Relaxed structures: TiCr6P4

The amount of As in TiCr6P4 was varied, by putting it in place of one P atom (6-fold site) in cells of 33, 22 and 11 atoms. In each cell the atoms and the lattice relaxed.

TiCr6P4 (P-6m2), relaxed in r2SCAN (VASP):
{"group": "P-6m2", "cell": {"a": 7.026, "c": 3.082}, "sites": [["Cr", "3j", 0.5373, 0.0745, 0], ["Cr", "3k", 0.1968, 0.3937, 0.5], ["P", "1c", "1/3", "2/3", 0], ["P", "3k", 0.357, 0.1785, 0.5], ["Ti", "1a", 0, 0, 0]]}

As substituting for P (6-fold site) in TiCr6P4 (P-6m2), 8.33% As, spin-polarized, relaxed in PBEsol (our DFT code) (doubtful):
{"group": "Amm2", "cell": {"a": 9.249, "b": 7.01, "c": 12.175}, "sites": [["As", "2a", 0, 0, 0.182], ["Cr", "2a", 0, 0, 0.802], ["Cr", "2b", 0.5, 0, 0.4633], ["Cr", "4c", 0.1814, 0, 0.4601], ["Cr", "4c", 0.3365, 0, 0.8014], ["Cr", "4d", 0, 0.1991, 0.5962], ["Cr", "4e", 0.5, 0.186, 0.2632], ["Cr", "8f", 0.1787, 0.2015, 0.2753], ["Cr", "8f", 0.333, 0.2039, 0.5992], ["P", "2b", 0.5, 0, 0.6652], ["P", "4c", 0.1667, 0, 0.6659], ["P", "4c", 0.326, 0, 0.1769], ["P", "4d", 0, 0.2232, 0.4099], ["P", "8f", 0.3423, 0.2391, 0.4129], ["Ti", "2b", 0.5, 0, 0.0146], ["Ti", "4c", 0.1651, 0, 0.9878]]}

As substituting for P (6-fold site) in TiCr6P4 (P-6m2), 12.5% As, relaxed in PBEsol (our DFT code):
{"group": "Amm2", "cell": {"a": 6.212, "b": 6.938, "c": 12.24}, "sites": [["As", "2a", 0, 0, 0.186], ["Cr", "2a", 0, 0, 0.7991], ["Cr", "2b", 0.5, 0, 0.7997], ["Cr", "4c", 0.251, 0, 0.4628], ["Cr", "4d", 0, 0.2017, 0.5963], ["Cr", "4e", 0.5, 0.2057, 0.5998], ["Cr", "8f", 0.273, 0.2003, 0.2757], ["P", "2b", 0.5, 0, 0.1761], ["P", "4c", 0.2496, 0, 0.6645], ["P", "4d", 0, 0.2277, 0.4062], ["P", "4e", 0.5, 0.2351, 0.4173], ["Ti", "4c", 0.2465, 0, 0.988]]}

As substituting for P (6-fold site) in TiCr6P4 (P-6m2), 12.5% As, relaxed in r2SCAN (VASP):
{"group": "Amm2", "cell": {"a": 6.352, "b": 6.931, "c": 12.227}, "sites": [["As", "2a", 0, 0, 0.1857], ["Cr", "2a", 0, 0, 0.7975], ["Cr", "2b", 0.5, 0, 0.8009], ["Cr", "4c", 0.2239, 0, 0.4623], ["Cr", "4d", 0, 0.201, 0.5962], ["Cr", "4e", 0.5, 0.2034, 0.5995], ["Cr", "8f", 0.2771, 0.1982, 0.2763], ["P", "2b", 0.5, 0, 0.1747], ["P", "4c", 0.2502, 0, 0.665], ["P", "4d", 0, 0.2375, 0.4055], ["P", "4e", 0.5, 0.2262, 0.4185], ["Ti", "4c", 0.2504, 0, 0.9877]]}

As substituting for P (6-fold site) in TiCr6P4 (P-6m2), 25% As, spin-polarized, relaxed in PBEsol (our DFT code):
11
Lattice="0 0 -3.0892 3.6233 -6.1201 0 -7.1118 0.0778 0" pbc="T T T"
P -1.627 -4.954 -1.545
As 1.674 -4.995 -1.545
Cr -3.491 -3.639 -1.545
P -0.012 -2.156 -1.545
Cr -4.941 -1.176 -1.545
Cr -2.082 -1.199 -1.545
Cr -0.112 -5.668 0
Cr -1.343 -3.253 0
Cr 1.364 -3.111 0
P -3.485 -2.016 0
Ti -6.92 -0.033 0

As substituting for P (6-fold site) in TiCr6P4 (P-6m2), 25% As, spin-polarized, relaxed in r2SCAN (VASP) (doubtful):
11
Lattice="0 0 -3.2629 3.5715 -6.2985 0 -7.2404 -0.0562 0" pbc="T T T"
P -1.814 -5.251 -1.631
As 1.737 -5.239 -1.631
Cr -3.621 -3.781 -1.631
P -0.028 -2.158 -1.631
Cr -5.106 -1.289 -1.631
Cr -2.205 -1.328 -1.631
Cr -0.12 -5.912 0
Cr -1.468 -3.389 0
Cr 1.392 -3.295 0
P -3.668 -2.119 0
Ti -7.08 -0.149 0
